Relaxed crystal structures

Sr3Ru2O7F2 (P2/c), relaxed in r2SCAN:
{"group": "P2/c", "cell": {"a": 12.554, "b": 5.414, "c": 5.411, "beta": 102.33}, "sites": [["Sr", "2e", 0, 0.249, 0.25], ["Sr", "4g", 0.3772, 0.2499, 0.4399], ["Ru", "4g", 0.1701, 0.2501, 0.8339], ["O", "2e", 0, 0.7262, 0.25], ["O", "4g", 0.1542, 0.0433, 0.1117], ["O", "4g", 0.1717, 0.4429, 0.5176], ["O", "4g", 0.3183, 0.2336, 0.908], ["F", "2f", 0.5, 0.4993, 0.25], ["F", "2f", 0.5, 0.9995, 0.25]]}

Sr3NiRu2O9 (C2/c), relaxed in r2SCAN:
{"group": "C2/c", "cell": {"a": 5.582, "b": 9.652, "c": 13.912, "beta": 92.15}, "sites": [["Sr", "4e", 0, 0.0139, 0.25], ["Sr", "8f", 0.0106, 0.6717, 0.0907], ["Ni", "4a", 0, 0, 0], ["Ru", "8f", 0.0225, 0.339, 0.1529], ["O", "4e", 0, 0.4956, 0.25], ["O", "8f", 0.2304, 0.2601, 0.265], ["O", "8f", 0.8113, 0.4259, 0.063], ["O", "8f", 0.9596, 0.1744, 0.4206], ["O", "8f", 0.3076, 0.4158, 0.1035]]}

SrRuVO5 (C2/c), relaxed in r2SCAN:
{"group": "C2/c", "cell": {"a": 6.856, "b": 9.191, "c": 7.269, "beta": 113.58}, "sites": [["Sr", "4e", 0, 0.1713, 0.25], ["V", "4e", 0, 0.1852, 0.75], ["Ru", "4b", 0.5, 0, 0.5], ["O", "4e", 0.5, 0.0605, 0.75], ["O", "8f", 0.1883, 0.0698, 0.9148], ["O", "8f", 0.3982, 0.2079, 0.3892]]}

Sr3NiRu2O9 (P-3c1), relaxed in HSE06:
{"group": "P-3c1", "cell": {"a": 5.558, "c": 13.48}, "sites": [["Sr", "2a", 0, 0, 0.25], ["Sr", "4d", "1/3", "2/3", 0.4192], ["Ni", "2b", 0, 0, 0], ["Ru", "4d", "1/3", "2/3", 0.1644], ["O", "6f", 0.5418, 0, 0.25], ["O", "12g", 0.1337, 0.3448, 0.0867]]}

Sr3CuRu2O9 (C2/c), relaxed in HSE06:
{"group": "C2/c", "cell": {"a": 9.457, "b": 5.65, "c": 13.61, "beta": 91.52}, "sites": [["Sr", "4e", 0, 0.0278, 0.25], ["Sr", "8f", 0.3356, 0.0125, 0.4214], ["Cu", "4a", 0, 0, 0], ["Ru", "8f", 0.3307, 0.0246, 0.1656], ["O", "4e", 0, 0.5856, 0.25], ["O", "8f", 0.269, 0.7912, 0.2644], ["O", "8f", 0.1617, 0.9607, 0.0915], ["O", "8f", 0.8916, 0.7539, 0.0738], ["O", "8f", 0.9234, 0.2867, 0.0995]]}

Sr3NiRu2O9 (C2/c), relaxed in r2SCAN:
{"group": "C2/c", "cell": {"a": 9.575, "b": 5.532, "c": 13.631, "beta": 89.27}, "sites": [["Sr", "4e", 0, -0.0005, 0.25], ["Sr", "8f", 0.3331, 1.0014, 0.42], ["Ni", "4a", 0, 0, 0], ["Ru", "8f", 0.3335, -0.0001, 0.1645], ["O", "4e", 0, 0.5288, 0.25], ["O", "8f", 0.2487, 0.7847, 0.2654], ["O", "8f", 0.1702, 0.9759, 0.0863], ["O", "8f", 0.9173, 0.7174, 0.0727], ["O", "8f", 0.9135, 0.2282, 0.0992]]}
